Relaxed structures from a DFT study of In on Mo's site in free-standing monolayer 2H-MoTe2

They can include metastable forms and reference structures, such as a clean host or a free molecule. Learned potentials proposed many of the starting structures, and made any amorphous part.

A slab (InMo35Te72, charge +1), relaxed in r2SCAN+rVV10:
108
Lattice="21.2375 0 0 -10.6187 18.3922 0 0 0 20" pbc="T T F"
Te -1.787 5.207 8.146
Te 1.788 5.203 8.147
Te -7.005 14.244 8.146
Te 7.005 14.24 8.147
Te -5.214 17.339 8.146
Te 5.221 17.338 8.146
Te 3.524 2.036 8.223
Te 7.085 2.039 8.212
Te 14.155 2.04 8.21
Te 17.714 2.034 8.224
Te 10.62 2.051 8.194
Te -0.001 2.284 8.188
Te 5.309 5.115 8.211
Te 8.85 5.109 8.209
Te 12.391 5.109 8.21
Te 15.932 5.115 8.212
Te -3.547 8.194 8.203
Te 0.001 8.198 8.223
Te 3.549 8.195 8.202
Te 7.086 8.172 8.195
Te 10.62 8.176 8.209
Te 14.154 8.171 8.194
Te -5.295 11.223 8.202
Te -1.761 11.244 8.194
Te 1.763 11.244 8.195
Te 5.298 11.223 8.203
Te 8.844 11.239 8.212
Te 12.396 11.239 8.211
Te -3.519 14.294 8.223
Te 0.001 14.297 8.194
Te 3.52 14.293 8.222
Te 10.621 14.324 8.224
Te 8.642 17.248 8.187
Te -8.639 17.253 8.187
Te -1.747 17.369 8.202
Te 1.75 17.368 8.203
In 0.001 -0.001 9.971
Mo 10.619 0.019 10.002
Mo 5.312 3.067 10.001
Mo 8.859 3.059 10.002
Mo 12.382 3.058 10.002
Mo 15.927 3.067 10.001
Mo -1.844 3.273 9.996
Mo 1.846 3.272 10.002
Mo 0.001 6.126 10.001
Mo 7.078 6.142 10.002
Mo 10.62 6.131 10.002
Mo 14.162 6.142 10.002
Mo -3.523 6.156 10.003
Mo 3.526 6.157 10.001
Mo -1.782 9.219 10.002
Mo 1.785 9.219 10.002
Mo 5.326 9.187 10.002
Mo 8.84 9.194 10.002
Mo 12.401 9.193 10.002
Mo 15.914 9.188 10.002
Mo -3.526 12.239 10.002
Mo 3.528 12.238 10.002
Mo -7.049 12.262 10.001
Mo 0.001 12.262 10.002
Mo 7.051 12.262 10.003
Mo 10.62 12.26 10.001
Mo -8.707 15.159 10.001
Mo 8.708 15.159 9.996
Mo -5.313 15.33 10
Mo -1.742 15.328 10.002
Mo 1.744 15.327 10.002
Mo 5.314 15.33 10.001
Mo -6.862 18.355 9.995
Mo -3.524 18.367 10.002
Mo 3.527 18.368 10.001
Mo 6.863 18.354 10.001
Te 3.524 2.033 11.775
Te 7.083 2.04 11.791
Te 14.156 2.039 11.791
Te 17.717 2.035 11.774
Te 10.62 2.051 11.809
Te 0.003 2.267 11.794
Te 5.308 5.115 11.791
Te 8.849 5.109 11.794
Te 12.391 5.109 11.794
Te 15.932 5.114 11.792
Te -3.547 8.194 11.802
Te 0.001 8.196 11.781
Te 3.55 8.194 11.801
Te 7.086 8.171 11.809
Te 10.62 8.176 11.794
Te 14.154 8.172 11.809
Te -5.296 11.223 11.801
Te -1.762 11.244 11.81
Te 1.763 11.244 11.81
Te 5.298 11.223 11.802
Te 8.845 11.24 11.792
Te 12.396 11.24 11.79
Te -3.52 14.295 11.78
Te 0.001 14.297 11.81
Te 3.521 14.294 11.781
Te 10.619 14.325 11.774
Te -8.655 17.257 11.793
Te 8.655 17.262 11.793
Te -1.748 17.369 11.802
Te 1.75 17.369 11.8
Te -1.784 5.199 11.854
Te 1.789 5.204 11.854
Te -7.006 14.243 11.854
Te 7.009 14.247 11.854
Te -5.223 17.339 11.854
Te 5.22 17.339 11.854

A slab (InMo35Te72, charge +1, net moment 2 μB), relaxed in HSE06:
108
Lattice="21.0747 0 0 -10.5374 18.2512 0 0 0 20" pbc="T T F"
Te -1.769 5.156 8.136
Te 1.767 5.156 8.136
Te 3.534 2.027 8.236
Te 7.047 2.03 8.212
Te 10.537 2.037 8.203
Te 14.026 2.03 8.213
Te 17.539 2.026 8.238
Te 5.273 5.087 8.217
Te 8.784 5.079 8.213
Te 12.29 5.079 8.214
Te 15.8 5.087 8.219
Te -3.524 8.127 8.207
Te -0.001 8.122 8.233
Te 3.522 8.127 8.206
Te 7.033 8.118 8.203
Te 10.537 8.121 8.214
Te 14.04 8.118 8.203
Te -5.256 11.136 8.207
Te 5.254 11.136 8.206
Te -1.751 11.151 8.2
Te 1.749 11.151 8.2
Te 8.776 11.157 8.216
Te 12.297 11.157 8.217
Te -6.956 14.138 8.172
Te 6.953 14.137 8.174
Te -3.489 14.178 8.223
Te -0.001 14.182 8.203
Te 3.488 14.179 8.223
Te 10.536 14.218 8.241
Te -8.522 17.147 8.177
Te 8.518 17.147 8.176
Te -5.148 17.207 8.158
Te -1.726 17.231 8.202
Te 1.724 17.231 8.203
Te 5.145 17.206 8.159
Te -0.001 2.2 8.324
Mo 10.536 0.01 9.999
Mo 8.794 3.045 9.999
Mo 12.28 3.045 10
Mo 5.301 3.058 9.999
Mo 15.773 3.057 10.001
Mo -1.859 3.261 10.001
Mo 1.858 3.26 10
Mo -3.491 6.106 10
Mo -0.001 6.056 9.999
Mo 3.489 6.106 9.999
Mo 7.027 6.104 9.999
Mo 10.536 6.094 10
Mo 14.046 6.104 10.001
Mo -1.774 9.14 9.999
Mo 1.772 9.139 9.999
Mo 5.278 9.12 10
Mo 8.775 9.131 10.002
Mo 12.298 9.13 10.002
Mo 15.794 9.12 10.001
Mo -3.5 12.145 10.001
Mo 3.498 12.146 10
Mo -6.995 12.155 10.003
Mo -0.001 12.159 9.999
Mo 6.993 12.154 10.002
Mo 10.536 12.166 10.004
Mo -8.649 15.089 10.004
Mo 8.647 15.088 10.004
Mo -5.252 15.209 10.001
Mo -1.733 15.207 10
Mo 1.732 15.206 10
Mo 5.249 15.208 10.002
In 10.535 17.999 10.003
Mo -6.789 18.214 10.002
Mo -3.468 18.232 10
Mo 3.466 18.232 10.001
Mo 6.787 18.213 10.003
Te 0 2.205 11.682
Te 3.536 2.029 11.765
Te 7.048 2.031 11.786
Te 10.536 2.037 11.796
Te 14.025 2.031 11.788
Te 17.538 2.028 11.765
Te 5.273 5.087 11.781
Te 8.783 5.078 11.786
Te 12.289 5.079 11.787
Te 15.8 5.087 11.782
Te -3.523 8.127 11.793
Te -0.001 8.123 11.766
Te 3.521 8.127 11.792
Te 7.032 8.117 11.798
Te 10.536 8.119 11.789
Te 14.041 8.117 11.799
Te -5.254 11.136 11.797
Te 5.252 11.135 11.796
Te -1.75 11.151 11.799
Te 1.748 11.151 11.799
Te 8.775 11.156 11.789
Te 12.297 11.156 11.789
Te -6.954 14.138 11.833
Te 6.952 14.137 11.833
Te -3.488 14.179 11.778
Te -0.001 14.181 11.796
Te 3.486 14.178 11.779
Te 10.537 14.218 11.766
Te -8.52 17.148 11.83
Te 8.518 17.148 11.83
Te -5.146 17.207 11.844
Te -1.725 17.231 11.797
Te 1.723 17.231 11.797
Te 5.144 17.207 11.845
Te -1.768 5.158 11.864
Te 1.767 5.157 11.864

A slab (InMo35Te72, charge +1, net moment 2 μB), relaxed in HSE06:
108
Lattice="21.0747 0 0 -10.5374 18.2512 0 0 0 20" pbc="T T F"
Te -6.955 14.142 8.136
Te -5.189 17.203 8.137
Te 3.523 2.048 8.234
Te 7.042 2.024 8.218
Te 10.545 2.032 8.202
Te 14.048 2.023 8.212
Te 17.58 2.018 8.234
Te 0.051 2.305 8.166
Te 5.282 5.088 8.212
Te 8.79 5.068 8.213
Te 12.3 5.066 8.212
Te 15.809 5.073 8.212
Te -1.772 5.162 8.167
Te 1.791 5.193 8.155
Te -3.521 8.134 8.205
Te -0.003 8.142 8.221
Te 3.522 8.142 8.202
Te 7.032 8.107 8.203
Te 10.543 8.105 8.213
Te 14.05 8.102 8.202
Te -5.261 11.138 8.207
Te 5.246 11.129 8.202
Te 8.771 11.132 8.212
Te 12.305 11.14 8.218
Te -1.756 11.161 8.201
Te 1.744 11.16 8.203
Te 6.935 14.103 8.154
Te -3.503 14.19 8.234
Te -0.006 14.191 8.201
Te 3.484 14.182 8.221
Te 10.526 14.176 8.234
Te 8.566 17.054 8.165
Te -1.739 17.238 8.207
Te 1.732 17.233 8.205
Te 5.18 17.204 8.167
Te -8.629 17.149 8.317
Mo 10.537 0.012 10
In 20.858 0.124 9.98
Mo 8.799 3.034 10
Mo 12.294 3.035 9.999
Mo 15.803 3.043 9.998
Mo 5.297 3.062 9.999
Mo -1.796 3.218 9.996
Mo 1.841 3.266 9.996
Mo -3.509 6.117 9.999
Mo 0.008 6.1 9.998
Mo 3.518 6.132 9.999
Mo 7.033 6.093 10
Mo 10.545 6.079 10
Mo 14.056 6.087 9.999
Mo -1.769 9.149 10
Mo 1.765 9.147 10
Mo 5.277 9.12 10
Mo 8.777 9.113 10
Mo 12.309 9.113 10
Mo 15.795 9.119 10
Mo -3.509 12.146 10
Mo 3.498 12.148 9.999
Mo 6.985 12.138 9.999
Mo 10.534 12.132 9.999
Mo -6.996 12.176 10
Mo -0.008 12.172 10
Mo -8.644 15.013 9.999
Mo 8.629 15.024 9.996
Mo -5.293 15.223 10
Mo -1.736 15.217 10
Mo 1.73 15.208 9.999
Mo 5.258 15.194 9.998
Mo -6.786 18.23 10
Mo -3.506 18.221 10
Mo 3.485 18.231 9.998
Mo 6.851 18.196 9.995
Te -8.633 17.151 11.678
Te 3.521 2.049 11.762
Te 7.041 2.024 11.782
Te 10.546 2.032 11.798
Te 14.05 2.023 11.785
Te 17.581 2.017 11.758
Te 0.051 2.293 11.818
Te 5.281 5.088 11.787
Te 8.79 5.068 11.787
Te 12.3 5.066 11.787
Te 15.81 5.072 11.785
Te -1.771 5.159 11.828
Te 1.79 5.19 11.841
Te -3.521 8.133 11.794
Te -0.003 8.141 11.777
Te 3.522 8.142 11.797
Te 7.032 8.107 11.796
Te 10.543 8.105 11.786
Te 14.05 8.102 11.798
Te -5.261 11.137 11.793
Te 5.247 11.13 11.797
Te 8.771 11.133 11.786
Te 12.304 11.141 11.782
Te -1.755 11.16 11.799
Te 1.744 11.16 11.796
Te 6.938 14.106 11.84
Te -3.503 14.19 11.767
Te -0.006 14.191 11.799
Te 3.486 14.183 11.777
Te 10.523 14.177 11.761
Te 8.577 17.06 11.817
Te -1.739 17.238 11.793
Te 1.733 17.233 11.794
Te 5.184 17.205 11.827
Te -6.956 14.143 11.863
Te -5.189 17.204 11.864

A slab (InMo35Te72, net moment 3 μB), relaxed in HSE06:
108
Lattice="21.0747 0 0 -10.5374 18.2512 0 0 0 20" pbc="T T F"
Te 3.505 2.023 8.24
Te 7.034 2.025 8.216
Te 10.538 2.031 8.208
Te 14.041 2.025 8.216
Te 17.571 2.024 8.241
Te 0 2.266 8.189
Te 5.271 5.079 8.215
Te 8.782 5.07 8.215
Te 12.293 5.07 8.215
Te 15.805 5.079 8.216
Te -1.779 5.166 8.166
Te 1.779 5.166 8.166
Te -3.519 8.136 8.204
Te 0 8.137 8.224
Te 3.52 8.137 8.204
Te 7.028 8.11 8.208
Te 10.538 8.111 8.215
Te 14.047 8.11 8.208
Te -5.251 11.135 8.204
Te 5.251 11.135 8.204
Te 8.774 11.147 8.216
Te 12.301 11.147 8.216
Te -1.749 11.158 8.204
Te 1.75 11.158 8.204
Te -6.953 14.128 8.166
Te 6.954 14.128 8.166
Te -3.491 14.183 8.224
Te 0 14.188 8.204
Te 3.491 14.183 8.224
Te 10.538 14.204 8.24
Te -8.576 17.119 8.189
Te 8.577 17.12 8.19
Te -5.174 17.209 8.166
Te -1.731 17.231 8.204
Te 1.732 17.231 8.204
Te 5.175 17.209 8.166
In 0 0.001 9.997
Mo 10.537 0.005 10
Mo 8.789 3.039 10
Mo 12.287 3.039 10.001
Mo 5.283 3.051 10
Mo 15.791 3.05 10
Mo -1.815 3.236 10
Mo 1.816 3.235 10
Mo -3.512 6.127 10
Mo 0 6.098 10
Mo 3.513 6.127 10
Mo 7.026 6.091 10
Mo 10.538 6.084 10.001
Mo 14.049 6.091 10.001
Mo -1.766 9.145 10
Mo 1.767 9.145 10
Mo 5.273 9.124 10
Mo 8.776 9.121 10
Mo 12.3 9.121 10
Mo 15.802 9.124 10.001
Mo -6.988 12.146 10
Mo -3.501 12.149 10
Mo 3.501 12.149 10
Mo 6.988 12.146 10
Mo 0 12.168 10.001
Mo 10.538 12.15 10
Mo -8.644 15.061 9.999
Mo 8.645 15.061 10
Mo -5.256 15.202 10
Mo -1.734 15.209 10
Mo 1.735 15.208 10
Mo 5.257 15.202 10
Mo -6.828 18.206 9.999
Mo -3.475 18.23 10
Mo 3.475 18.23 10
Mo 6.828 18.206 10
Te 3.504 2.023 11.759
Te 7.034 2.025 11.784
Te 10.538 2.031 11.793
Te 14.041 2.025 11.785
Te 17.571 2.023 11.759
Te 0 2.265 11.809
Te 5.271 5.079 11.785
Te 8.782 5.07 11.786
Te 12.293 5.07 11.786
Te 15.805 5.079 11.785
Te -1.779 5.166 11.834
Te 1.779 5.166 11.834
Te -3.519 8.136 11.797
Te 0 8.136 11.777
Te 3.52 8.136 11.797
Te 7.028 8.11 11.793
Te 10.538 8.111 11.786
Te 14.047 8.11 11.793
Te -5.251 11.136 11.797
Te 5.251 11.136 11.797
Te 8.774 11.147 11.785
Te 12.301 11.147 11.785
Te -1.749 11.158 11.797
Te 1.75 11.158 11.797
Te -6.954 14.128 11.834
Te 6.954 14.128 11.834
Te -3.491 14.183 11.777
Te 0 14.188 11.797
Te 3.492 14.183 11.777
Te 10.537 14.204 11.759
Te -8.578 17.12 11.808
Te 8.578 17.12 11.809
Te -5.175 17.209 11.834
Te -1.732 17.231 11.797
Te 1.732 17.231 11.797
Te 5.175 17.209 11.834

A slab (InMo35Te72, net moment 1 μB), relaxed in HSE06:
108
Lattice="21.0747 0 0 -10.5374 18.2512 0 0 0 20" pbc="T T F"
Te 3.508 2.025 8.236
Te 7.036 2.025 8.217
Te 10.538 2.031 8.209
Te 14.041 2.024 8.216
Te 17.572 2.023 8.241
Te 0.004 2.265 8.191
Te 5.272 5.081 8.216
Te 8.784 5.071 8.214
Te 12.294 5.07 8.215
Te 15.806 5.078 8.217
Te -1.777 5.166 8.164
Te 1.78 5.167 8.165
Te -3.52 8.136 8.204
Te 0 8.136 8.225
Te 3.519 8.137 8.203
Te 7.029 8.111 8.209
Te 10.538 8.111 8.215
Te 14.047 8.11 8.208
Te -5.252 11.135 8.204
Te 5.249 11.135 8.204
Te 8.773 11.148 8.215
Te 12.301 11.148 8.217
Te -1.75 11.157 8.203
Te 1.748 11.157 8.204
Te -6.953 14.13 8.164
Te 6.951 14.127 8.167
Te -3.492 14.184 8.225
Te -0.001 14.187 8.204
Te 3.489 14.182 8.223
Te 10.538 14.205 8.24
Te -8.576 17.123 8.192
Te 8.575 17.118 8.19
Te -5.173 17.209 8.165
Te -1.731 17.231 8.203
Te 1.73 17.23 8.204
Te 5.172 17.207 8.167
Mo 10.536 0.004 10.001
In 21.068 -0.001 9.996
Mo 8.79 3.041 10.001
Mo 12.288 3.039 10.001
Mo 15.792 3.048 10
Mo 5.283 3.051 10
Mo -1.817 3.238 10
Mo 1.827 3.238 9.999
Mo -3.51 6.126 10
Mo 0 6.095 10
Mo 3.513 6.13 10
Mo 7.028 6.091 10.001
Mo 10.538 6.084 10.001
Mo 14.049 6.092 10.001
Mo -1.768 9.146 10.001
Mo 1.767 9.145 10
Mo 5.271 9.123 10
Mo 8.776 9.122 10.001
Mo 12.301 9.121 10.001
Mo 15.801 9.123 10.001
Mo -6.987 12.149 10
Mo -3.501 12.148 10.001
Mo 3.499 12.149 10.001
Mo 6.986 12.144 10
Mo -0.002 12.167 10.001
Mo 10.536 12.152 10
Mo -8.643 15.058 9.999
Mo 8.643 15.06 10
Mo -5.26 15.204 10
Mo -1.734 15.21 10.001
Mo 1.733 15.207 10.001
Mo 5.252 15.2 10
Mo -6.821 18.215 9.999
Mo -3.473 18.228 10
Mo 3.472 18.229 10.001
Mo 6.826 18.205 10
Te 3.507 2.025 11.763
Te 7.035 2.025 11.784
Te 10.538 2.031 11.792
Te 14.041 2.024 11.786
Te 17.573 2.022 11.759
Te 0.004 2.263 11.806
Te 5.271 5.081 11.784
Te 8.783 5.071 11.787
Te 12.294 5.07 11.786
Te 15.806 5.078 11.784
Te -1.777 5.165 11.836
Te 1.78 5.166 11.835
Te -3.52 8.136 11.797
Te 0 8.135 11.776
Te 3.519 8.137 11.798
Te 7.029 8.111 11.792
Te 10.538 8.111 11.786
Te 14.047 8.11 11.794
Te -5.252 11.136 11.797
Te 5.25 11.135 11.797
Te 8.773 11.148 11.785
Te 12.301 11.149 11.784
Te -1.75 11.157 11.798
Te 1.748 11.157 11.797
Te -6.954 14.13 11.836
Te 6.952 14.127 11.833
Te -3.493 14.184 11.776
Te -0.001 14.187 11.797
Te 3.489 14.182 11.778
Te 10.538 14.206 11.759
Te -8.578 17.124 11.805
Te 8.576 17.118 11.808
Te -5.175 17.209 11.835
Te -1.731 17.231 11.798
Te 1.73 17.23 11.797
Te 5.173 17.207 11.834

A slab (InMo35Te72, net moment 5 μB), relaxed in HSE06:
108
Lattice="21.0747 0 0 -10.5374 18.2512 0 0 0 20" pbc="T T F"
Te -1.761 5.183 8.124
Te 1.762 5.183 8.124
Te -5.128 17.191 8.143
Te 5.128 17.19 8.142
Te 7.041 2.027 8.213
Te 10.537 2.036 8.206
Te 14.034 2.027 8.212
Te 5.267 5.083 8.219
Te 8.781 5.077 8.218
Te 12.294 5.077 8.218
Te 15.808 5.083 8.22
Te -3.521 8.13 8.21
Te 0 8.142 8.228
Te 3.522 8.13 8.21
Te 7.032 8.117 8.203
Te 10.538 8.123 8.217
Te 14.043 8.117 8.203
Te -5.25 11.134 8.209
Te 5.25 11.134 8.209
Te -1.747 11.153 8.199
Te 1.747 11.152 8.199
Te 8.776 11.163 8.213
Te 12.299 11.164 8.214
Te -6.926 14.127 8.154
Te 6.925 14.126 8.153
Te -3.472 14.17 8.218
Te 0 14.18 8.202
Te 3.472 14.17 8.217
Te -8.514 17.14 8.171
Te 8.512 17.139 8.169
Te -1.723 17.229 8.206
Te 1.723 17.23 8.206
Te 3.508 2.016 8.27
Te 17.567 2.016 8.27
Te 0 2.211 8.32
Te 10.537 14.247 8.274
Mo 10.537 0.01 10
Mo 8.791 3.04 10
Mo 12.284 3.04 10
Mo 5.305 3.059 10
Mo 15.769 3.059 10
Mo -1.819 3.311 10
Mo 1.82 3.311 10
Mo -3.486 6.109 10
Mo 0 6.093 10
Mo 3.487 6.109 10
Mo 7.023 6.105 10
Mo 10.537 6.093 10
Mo 14.053 6.105 10
Mo -1.77 9.148 10
Mo 1.77 9.147 10
Mo 5.28 9.118 10
Mo 8.771 9.135 10
Mo 12.304 9.135 10
Mo 15.795 9.119 10
Mo -3.49 12.144 10
Mo 3.49 12.144 10
Mo -6.989 12.157 10
Mo 0 12.159 10
Mo 6.989 12.157 9.999
Mo 10.537 12.157 9.999
Mo -8.578 15.093 9.998
Mo 8.578 15.093 9.998
Mo -5.222 15.191 10
Mo -1.727 15.201 10
Mo 1.728 15.201 10
Mo 5.221 15.191 9.999
In 10.535 17.987 9.993
Mo -6.763 18.158 9.999
Mo -3.468 18.229 10
Mo 3.468 18.229 10
Mo 6.763 18.157 9.998
Te 3.508 2.015 11.729
Te 17.567 2.015 11.728
Te 0 2.211 11.679
Te 10.537 14.247 11.722
Te 7.041 2.027 11.787
Te 10.538 2.036 11.795
Te 14.034 2.026 11.787
Te 5.267 5.083 11.781
Te 8.781 5.077 11.783
Te 12.294 5.077 11.782
Te 15.808 5.082 11.78
Te -3.522 8.13 11.79
Te 0 8.141 11.773
Te 3.522 8.13 11.79
Te 7.033 8.118 11.797
Te 10.538 8.123 11.782
Te 14.043 8.118 11.797
Te -5.251 11.135 11.791
Te 5.251 11.135 11.79
Te -1.747 11.153 11.801
Te 1.747 11.153 11.801
Te 8.777 11.164 11.785
Te 12.298 11.164 11.785
Te -6.927 14.128 11.844
Te 6.927 14.128 11.844
Te -3.473 14.171 11.782
Te 0 14.18 11.799
Te 3.473 14.171 11.782
Te -8.518 17.142 11.822
Te 8.516 17.141 11.823
Te -1.723 17.23 11.794
Te 1.723 17.23 11.794
Te -1.761 5.183 11.876
Te 1.762 5.183 11.876
Te -5.13 17.191 11.856
Te 5.13 17.19 11.856

A slab (InMo35Te72, net moment 1 μB), relaxed in HSE06:
108
Lattice="21.0747 0 0 -10.5374 18.2512 0 0 0 20" pbc="T T F"
Te 3.509 2.026 8.236
Te 7.036 2.026 8.217
Te 10.538 2.032 8.209
Te 14.041 2.024 8.215
Te 17.572 2.023 8.241
Te 0.004 2.265 8.191
Te 5.272 5.082 8.216
Te 8.784 5.072 8.214
Te 12.294 5.071 8.215
Te 15.805 5.079 8.217
Te -1.777 5.166 8.164
Te 1.78 5.167 8.165
Te -3.52 8.136 8.204
Te 0 8.136 8.225
Te 3.519 8.137 8.203
Te 7.028 8.111 8.209
Te 10.538 8.112 8.215
Te 14.047 8.11 8.208
Te -5.252 11.136 8.204
Te 5.249 11.135 8.203
Te 8.773 11.148 8.215
Te 12.301 11.149 8.216
Te -1.751 11.157 8.204
Te 1.748 11.157 8.204
Te -6.953 14.13 8.164
Te 6.95 14.127 8.166
Te -3.492 14.184 8.225
Te -0.002 14.187 8.204
Te 3.489 14.182 8.223
Te 10.537 14.206 8.239
Te -8.575 17.123 8.191
Te 8.573 17.118 8.189
Te -5.173 17.21 8.165
Te -1.731 17.231 8.203
Te 1.73 17.23 8.204
Te 5.171 17.208 8.166
Mo 10.536 0.004 10
Mo 8.79 3.041 10
Mo 12.288 3.039 10
Mo 15.792 3.048 10
Mo 5.283 3.052 10
Mo -1.818 3.238 10
Mo 1.827 3.237 10
Mo -3.509 6.127 10.001
Mo 0 6.095 10
Mo 3.513 6.13 10
Mo 7.028 6.092 10
Mo 10.538 6.085 10
Mo 14.049 6.092 10.001
Mo -1.768 9.146 10.001
Mo 1.767 9.145 10.001
Mo 5.271 9.124 10
Mo 8.776 9.122 10
Mo 12.3 9.122 10
Mo 15.801 9.123 10.001
Mo -6.987 12.149 10
Mo -3.501 12.148 10.001
Mo 3.499 12.149 10
Mo 6.985 12.144 10
Mo -0.002 12.167 10.001
Mo 10.537 12.153 10
Mo -8.643 15.059 9.999
Mo 8.642 15.06 9.999
Mo -5.26 15.205 10
Mo -1.734 15.21 10
Mo 1.733 15.208 10
Mo 5.252 15.201 10
Mo -6.821 18.216 9.999
Mo -3.473 18.228 10
Mo 3.472 18.229 10
Mo 6.825 18.205 9.999
In 10.531 18.248 9.993
Te 3.508 2.026 11.763
Te 7.036 2.026 11.783
Te 10.538 2.032 11.792
Te 14.041 2.024 11.785
Te 17.572 2.023 11.759
Te 0.003 2.261 11.805
Te 5.272 5.081 11.784
Te 8.784 5.072 11.787
Te 12.294 5.071 11.786
Te 15.806 5.078 11.784
Te -1.777 5.165 11.836
Te 1.78 5.166 11.835
Te -3.52 8.136 11.797
Te 0 8.135 11.776
Te 3.519 8.137 11.798
Te 7.029 8.111 11.792
Te 10.538 8.112 11.786
Te 14.047 8.11 11.793
Te -5.252 11.136 11.797
Te 5.249 11.135 11.797
Te 8.773 11.149 11.784
Te 12.3 11.149 11.784
Te -1.751 11.157 11.798
Te 1.748 11.157 11.797
Te -6.954 14.131 11.836
Te 6.951 14.128 11.832
Te -3.493 14.184 11.775
Te -0.001 14.187 11.797
Te 3.489 14.182 11.777
Te 10.537 14.207 11.759
Te -8.578 17.125 11.804
Te 8.576 17.119 11.806
Te -5.174 17.21 11.835
Te -1.731 17.231 11.798
Te 1.73 17.23 11.797
Te 5.172 17.208 11.834

A slab (InMo35Te72, charge +2, net moment 3 μB), relaxed in HSE06:
108
Lattice="21.0747 0 0 -10.5374 18.2512 0 0 0 20" pbc="T T F"
Te -6.945 14.143 8.108
Te 6.927 14.105 8.127
Te -5.184 17.203 8.137
Te 7.048 2.023 8.213
Te 10.546 2.034 8.2
Te 14.044 2.022 8.207
Te 17.572 2.021 8.225
Te 3.535 2.052 8.219
Te 0.049 2.283 8.163
Te 5.288 5.089 8.213
Te 8.793 5.068 8.207
Te 12.298 5.066 8.205
Te 15.804 5.075 8.213
Te -1.773 5.154 8.165
Te 1.79 5.177 8.158
Te -3.523 8.133 8.201
Te -0.003 8.138 8.223
Te 3.523 8.139 8.198
Te 7.035 8.107 8.192
Te 10.543 8.107 8.217
Te 14.047 8.102 8.192
Te -5.271 11.143 8.221
Te 5.254 11.132 8.214
Te 8.778 11.144 8.211
Te -1.758 11.16 8.195
Te 1.743 11.158 8.196
Te 12.302 11.15 8.212
Te -3.501 14.193 8.231
Te -0.007 14.19 8.202
Te 3.48 14.183 8.219
Te 10.529 14.209 8.233
Te 8.547 17.047 8.176
Te -1.736 17.24 8.201
Te 1.726 17.235 8.197
Te 5.168 17.203 8.163
Te -8.608 17.136 8.332
Mo 10.536 0.012 9.998
In 20.858 0.114 9.984
Mo 8.798 3.038 9.998
Mo 12.296 3.039 9.997
Mo 15.799 3.04 9.995
Mo 5.302 3.055 9.997
Mo -1.798 3.204 9.993
Mo 1.853 3.237 9.994
Mo -3.508 6.117 9.997
Mo 0.006 6.088 9.996
Mo 3.516 6.128 9.997
Mo 7.044 6.101 9.997
Mo 10.547 6.074 9.998
Mo 14.045 6.094 9.998
Mo 1.77 9.149 9.997
Mo 5.287 9.108 9.997
Mo 8.767 9.127 9.998
Mo 12.318 9.131 9.998
Mo 15.785 9.108 9.999
Mo -1.776 9.151 9.998
Mo 10.542 12.148 9.998
Mo -7.029 12.216 10
Mo -3.504 12.154 9.999
Mo -0.008 12.165 9.998
Mo 3.49 12.152 9.997
Mo 7.011 12.176 9.997
Mo -8.607 14.979 10
Mo 8.599 14.989 9.996
Mo -5.309 15.212 10
Mo -1.739 15.224 9.999
Mo 1.73 15.216 9.998
Mo 5.271 15.184 9.996
Mo -6.772 18.249 9.999
Mo -3.499 18.221 9.999
Mo 3.475 18.229 9.997
Mo 6.83 18.205 9.992
Te -8.604 17.135 11.671
Te 7.047 2.024 11.783
Te 10.547 2.035 11.796
Te 14.046 2.022 11.786
Te 17.574 2.019 11.762
Te 3.533 2.055 11.774
Te 0.049 2.274 11.818
Te -1.772 5.15 11.825
Te 5.287 5.089 11.781
Te 8.792 5.069 11.789
Te 12.299 5.066 11.79
Te 15.806 5.073 11.78
Te 1.789 5.174 11.834
Te -3.523 8.131 11.795
Te -0.003 8.136 11.771
Te 3.523 8.138 11.796
Te 7.034 8.107 11.803
Te 10.543 8.107 11.779
Te 14.047 8.101 11.805
Te -5.271 11.142 11.777
Te 5.255 11.132 11.781
Te 8.776 11.144 11.785
Te 12.302 11.15 11.786
Te -1.757 11.159 11.802
Te 1.744 11.158 11.799
Te -3.5 14.193 11.768
Te -0.006 14.19 11.795
Te 3.482 14.184 11.775
Te 10.527 14.208 11.763
Te 8.556 17.052 11.804
Te -1.736 17.241 11.797
Te 1.728 17.235 11.798
Te 5.173 17.203 11.827
Te -6.945 14.143 11.892
Te 6.927 14.105 11.866
Te -5.184 17.204 11.861
